Relaxed surfaces of CaYTe2 (Fd-3m)

Miller indices refer to the conventional cell with roughly a = 12.5 Å. A slab's termination, or an adsorbate's site, needn't be the most stable one. Unless it was free, the lattice is the bulk crystal's, which may come from another functional.

A (100) slab (8 Ca, 16 Te and 8 Y atoms), relaxed in r2SCAN:
32
Lattice="8.84 0 0 0 8.84 0 0 0 24.7106" pbc="T T F"
Te 4.438 4.42 7.443
Te 8.822 4.42 7.443
Te 0.124 0 7.491
Te 4.296 0 7.491
Ca 6.63 2.167 7.813
Ca 6.63 6.673 7.813
Y 2.21 2.369 7.998
Y 2.21 6.47 7.998
Y 0.152 4.42 10.612
Y 4.268 4.42 10.612
Ca 4.477 0 10.658
Ca 8.783 0 10.658
Te 2.21 2.16 10.947
Te 6.63 2.306 10.883
Te 6.63 6.534 10.883
Te 2.21 6.68 10.947
Te 0.05 0 13.764
Te 4.37 0 13.764
Te 4.516 4.42 13.828
Te 8.744 4.42 13.828
Y 6.63 2.058 14.098
Ca 2.21 2.267 14.052
Ca 2.21 6.573 14.052
Y 6.63 6.782 14.098
Y 4.579 0 16.713
Y 8.68 0 16.713
Ca 0.043 4.42 16.898
Ca 4.377 4.42 16.898
Te 2.21 2.086 17.22
Te 2.21 6.754 17.22
Te 6.63 2.228 17.268
Te 6.63 6.612 17.268
